Relaxed structures from a DFT study of the gas-phase ligand exchange MoBr4 + AlH3 → MoHBr3 + AlH2Br

They can include metastable forms and fragments. Learned potentials proposed many of the starting structures.

A free molecule (3 Br, 1 H and 1 Mo atoms, triplet), relaxed in ωB97X-D3(BJ):
5
pbc="F F F"
Mo -0.052 -0.034 -0.077
Br -1.181 1.954 -0.656
Br -1.303 -1.712 1.014
Br 1.71 -0.728 -1.482
H 0.826 0.52 1.202

A free molecule (3 Br, 1 H and 1 Mo atoms, singlet), relaxed in ωB97X-D3(BJ):
5
pbc="F F F"
Mo -0.08 0.046 -0.033
Br 0.756 2.236 -0.284
Br -1.543 -0.377 1.763
Br -0.415 -1.227 -1.987
H 1.282 -0.678 0.541

The products' complex (1 Al, 4 Br, 3 H and 1 Mo atoms, triplet), relaxed in ωB97X-D3(BJ):
9
pbc="F F F"
Mo -0.296 0.525 -1.065
Br 0.512 -1.237 -2.42
Br 2.401 -1.609 1.177
Br 0.659 1.732 0.94
Br -0.794 2.537 -2.262
Al 0.417 -0.6 1.499
H -0.549 -0.806 0.127
H -1.893 0.251 -0.777
H -0.457 -0.793 2.781
